Relaxed structures: Fm-3m Au(100) on C2/m AlNbO4(001)

8 cells of Au(100) on 3 of AlNbO4(001), with [010] along [1-30]; the film is strained by +4.1% and −3.1% in the plane and −1.1% along its normal. The learned potential PET-MAD placed the film on the substrate, for up to three pairs of terminations. DFT then relaxed up to 6 Å on each side of the interface, with the rest of the substrate held and the rest of the film rigid, and the same atoms of each slab alone.

The interface (Al18Au48Nb18O72), relaxed in r2SCAN+rVV10:
156
Lattice="-5.6323 -6.0536 0 5.6323 -6.0536 0 0 0 43.2" pbc="T T F"
O -1.879 -10.065 6.785
O 1.876 -10.065 6.785
O -0.001 -4.011 6.785
O -3.755 -7.833 6.918
O 0 -7.834 6.918
O 3.755 -7.834 6.918
O -1.877 -6.278 7.041
O 1.878 -6.278 7.041
O 0 -0.225 7.041
Al -1.877 -8.267 7.166
Al 1.878 -8.267 7.166
Al 0.001 -2.213 7.166
Nb -3.755 -5.75 7.432
Nb -0.001 -5.75 7.432
Nb 3.754 -5.75 7.432
O -1.879 -8.369 8.956
O 1.876 -8.369 8.956
O -0.001 -2.315 8.956
O -3.756 -5.618 9.221
O -0.001 -5.618 9.221
O 3.754 -5.618 9.221
Nb -1.88 -8.224 10.738
Nb 1.875 -8.224 10.738
Nb -0.003 -2.171 10.738
O -3.756 -7.699 10.937
O -0.002 -7.699 10.937
O 3.753 -7.699 10.937
Al -3.755 -5.762 11.072
Al 0 -5.762 11.072
Al 3.755 -5.762 11.072
O -1.879 -9.992 11.326
O 1.876 -9.992 11.326
O -1.877 -6.107 11.295
O 1.878 -6.106 11.295
O -0.001 -3.939 11.326
O 0.001 -0.053 11.295
O -1.877 -8.058 13.021
O 1.877 -8.058 13.021
O 0 -2.005 13.021
O -3.755 -5.881 13.052
O 0 -5.881 13.052
O 3.755 -5.881 13.052
Al -1.877 -6.231 13.262
Al 1.877 -6.231 13.262
Al 0 -0.178 13.262
O 0 -10.35 13.431
O -1.877 -4.296 13.431
O 1.877 -4.296 13.431
Nb -1.877 -9.824 13.637
Nb 1.877 -9.824 13.637
Nb 0 -3.77 13.637
O -1.877 -6.386 15.089
O 1.877 -6.386 15.089
O 0 -0.332 15.089
O -1.877 -9.683 15.425
O 1.877 -9.683 15.425
O 0 -3.629 15.425
Nb -1.877 -6.245 16.876
Nb 1.877 -6.245 16.876
Nb 0 -0.191 16.876
O -3.755 -5.719 17.083
O 0 -5.719 17.083
O 3.755 -5.719 17.083
Al -1.877 -9.837 17.251
Al 1.877 -9.837 17.251
Al 0 -3.784 17.251
O 0 -10.188 17.462
O -1.877 -8.01 17.493
O 1.877 -8.01 17.493
O -1.877 -4.134 17.462
O 1.877 -4.134 17.462
O 0 -1.957 17.493
O -1.877 -9.957 19.221
O 1.877 -9.957 19.22
O -1.878 -6.073 19.182
O 1.878 -6.073 19.181
O 0 -3.905 19.219
O 0 -0.019 19.177
Al 0 -10.303 19.439
Al -1.877 -4.25 19.439
Al 1.877 -4.25 19.439
O 0 -8.369 19.587
O -1.877 -2.318 19.575
O 1.876 -2.318 19.575
Nb -1.879 -7.844 19.784
Nb 1.879 -7.844 19.784
Nb 0 -1.791 19.775
O 0 -10.45 21.283
O -1.877 -4.389 21.284
O 1.878 -4.389 21.284
O -1.894 -7.707 21.566
O 1.894 -7.707 21.566
O 0 -1.648 21.557
Nb 0 -10.311 23.067
Nb -1.874 -4.256 23.07
Nb 1.874 -4.256 23.07
O -1.883 -9.789 23.409
O 1.883 -9.789 23.409
Al -1.87 -7.817 23.377
Al 1.87 -7.817 23.377
O 0 -3.721 23.395
Al 0 -1.753 23.36
O 0 -8.229 23.542
O -1.875 -2.161 23.584
O 1.874 -2.161 23.584
O 0 -12.06 23.689
O -1.866 -6.007 23.686
O 1.866 -6.007 23.687
Au -1.425 -2.263 26.235
Au 1.416 -2.262 26.236
Au -1.405 -8.308 26.323
Au 1.395 -8.308 26.322
Au -1.42 -5.29 26.299
Au 1.411 -5.29 26.299
Au -4.236 -5.233 26.334
Au 4.226 -5.232 26.334
Au -0.005 -3.75 28.249
Au -2.828 -6.799 28.301
Au -0.005 -6.772 28.329
Au 2.818 -6.799 28.3
Au -2.812 -3.76 28.313
Au 2.802 -3.76 28.314
Au -0.005 -0.777 28.26
Au -0.005 -9.821 28.365
Au 1.408 -8.3 30.35
Au -4.23 -5.304 30.34
Au -1.412 -5.262 30.339
Au 1.4 -5.263 30.339
Au 4.218 -5.304 30.34
Au -1.407 -2.258 30.334
Au 1.396 -2.258 30.334
Au -1.42 -8.3 30.35
Au -0.007 -9.821 32.397
Au -2.823 -6.794 32.397
Au -0.007 -6.794 32.397
Au 2.809 -6.794 32.397
Au -2.823 -3.767 32.397
Au -0.007 -3.767 32.397
Au 2.809 -3.767 32.397
Au -0.007 -0.741 32.397
Au -1.417 -8.314 34.446
Au 1.399 -8.314 34.446
Au -4.233 -5.287 34.446
Au -1.417 -5.287 34.446
Au 1.399 -5.287 34.446
Au 4.215 -5.287 34.446
Au -1.417 -2.26 34.446
Au 1.399 -2.26 34.446
Au -0.007 -9.826 36.465
Au -2.823 -6.799 36.465
Au -0.007 -6.799 36.465
Au 2.809 -6.799 36.465
Au -2.823 -3.773 36.465
Au -0.007 -3.773 36.465
Au 2.809 -3.773 36.465
Au -0.007 -0.746 36.465

The strained slab of Fm-3m Au(100) alone (Au48), relaxed in r2SCAN+rVV10:
48
Lattice="-5.6323 -6.0536 0 5.6323 -6.0536 0 0 0 24" pbc="T T F"
Au -1.414 -8.303 6.928
Au 1.402 -8.303 6.928
Au -4.231 -5.277 6.928
Au -1.415 -5.277 6.928
Au 1.402 -5.277 6.928
Au 4.218 -5.277 6.928
Au -1.415 -2.25 6.928
Au 1.402 -2.25 6.928
Au -0.007 -9.817 8.93
Au -2.824 -6.79 8.93
Au -0.008 -6.79 8.93
Au 2.809 -6.79 8.93
Au -2.824 -3.763 8.93
Au -0.007 -3.763 8.93
Au 2.809 -3.763 8.93
Au -0.008 -0.737 8.93
Au -1.416 -8.303 10.962
Au 1.4 -8.303 10.962
Au -4.232 -5.276 10.962
Au -1.416 -5.276 10.962
Au 1.4 -5.276 10.962
Au 4.216 -5.276 10.962
Au -1.416 -2.249 10.962
Au 1.4 -2.249 10.962
Au -0.008 -9.816 13.016
Au -2.824 -6.789 13.016
Au -0.008 -6.789 13.016
Au 2.808 -6.789 13.016
Au -2.824 -3.762 13.016
Au -0.008 -3.762 13.016
Au 2.808 -3.762 13.016
Au -0.008 -0.736 13.016
Au -1.419 -8.309 15.064
Au 1.397 -8.309 15.064
Au -4.235 -5.282 15.064
Au -1.419 -5.282 15.064
Au 1.397 -5.282 15.064
Au 4.213 -5.282 15.064
Au -1.419 -2.255 15.064
Au 1.397 -2.255 15.064
Au -0.008 -9.821 17.084
Au -2.824 -6.795 17.084
Au -0.008 -6.795 17.084
Au 2.808 -6.795 17.084
Au -2.824 -3.768 17.084
Au -0.008 -3.768 17.084
Au 2.808 -3.768 17.084
Au -0.008 -0.741 17.084
